Relaxed structures from a DFT study of the Σ55 (756)[11-2] symmetric tilt grain boundary in bcc Nb

They can include metastable forms and reference structures, such as a clean host or a free molecule. Learned potentials proposed many of the starting structures, and made any amorphous part.

The cleaved cell (Nb84), relaxed in r2SCAN under constraints:
84
Lattice="8.0917 0 0 -1.3486 7.0722 0 0 0 39.669" pbc="T T F"
Nb 4.108 5.914 6.942
Nb 5.405 3.543 7.436
Nb 1.567 5.754 7.654
Nb 6.82 1.013 7.979
Nb 2.769 3.38 8.124
Nb 6.799 5.646 8.491
Nb 4.147 0.942 8.751
Nb 0.081 3.243 9.07
Nb 4.123 5.557 9.514
Nb 1.45 0.783 9.616
Nb 5.446 3.116 10.058
Nb 1.444 5.419 10.324
Nb 6.832 0.692 10.664
Nb 2.74 2.961 10.934
Nb 6.842 5.313 11.289
Nb 4.071 0.55 11.611
Nb 0.082 2.835 11.897
Nb 4.111 5.178 12.238
Nb 1.403 0.418 12.549
Nb 5.445 2.733 12.844
Nb 1.397 5.041 13.142
Nb 6.8 0.323 13.454
Nb 2.747 2.602 13.786
Nb 6.767 4.94 14.101
Nb 4.084 0.182 14.425
Nb 0.045 2.472 14.719
Nb 4.117 4.814 15.052
Nb 1.354 0.07 15.385
Nb 5.452 2.361 15.701
Nb 1.402 4.691 15.901
Nb 5.472 7.012 16.335
Nb 2.728 2.229 16.621
Nb 6.757 4.565 16.975
Nb 2.775 6.902 17.226
Nb 0.065 2.074 17.664
Nb 4.156 4.426 17.898
Nb -0.022 6.743 18.237
Nb 5.429 1.967 18.482
Nb 1.444 4.392 18.505
Nb 5.479 6.587 19.345
Nb 2.665 1.787 19.506
Nb 6.76 4.06 19.713
Nb 2.726 6.463 19.914
Nb 1.316 3.818 20.907
Nb 4.06 4.023 21.025
Nb 5.34 1.556 21.083
Nb 0.007 6.228 21.09
Nb -0.01 1.421 21.501
Nb 6.747 3.86 22.447
Nb 2.664 6.233 22.442
Nb 2.631 1.574 22.579
Nb 5.414 6.322 22.822
Nb 1.318 3.955 23.482
Nb 5.404 1.658 23.701
Nb -0.086 6.424 23.937
Nb 4.039 4.091 24.226
Nb -0.009 1.749 24.597
Nb 2.679 6.54 25.014
Nb 6.688 4.223 25.223
Nb 2.646 1.894 25.555
Nb 5.396 6.659 25.853
Nb 1.317 4.319 26.214
Nb 5.358 2.031 26.471
Nb -0.063 6.766 26.786
Nb 4.017 4.458 27.119
Nb -0.023 2.135 27.467
Nb 2.679 6.89 27.742
Nb 6.717 4.577 28.04
Nb 2.701 2.234 28.37
Nb 5.373 7.007 28.693
Nb 1.331 4.71 29.001
Nb 5.371 2.37 29.304
Nb 1.336 0.073 29.62
Nb 4.063 4.8 29.906
Nb -0.019 2.482 30.189
Nb 4.048 0.13 30.632
Nb 6.76 4.918 30.952
Nb 2.676 2.657 31.184
Nb 6.746 0.341 31.468
Nb 1.359 5.023 31.753
Nb 5.376 2.68 32.059
Nb 1.308 0.41 32.252
Nb 4.159 5.051 32.461
Nb -0.006 2.841 32.727
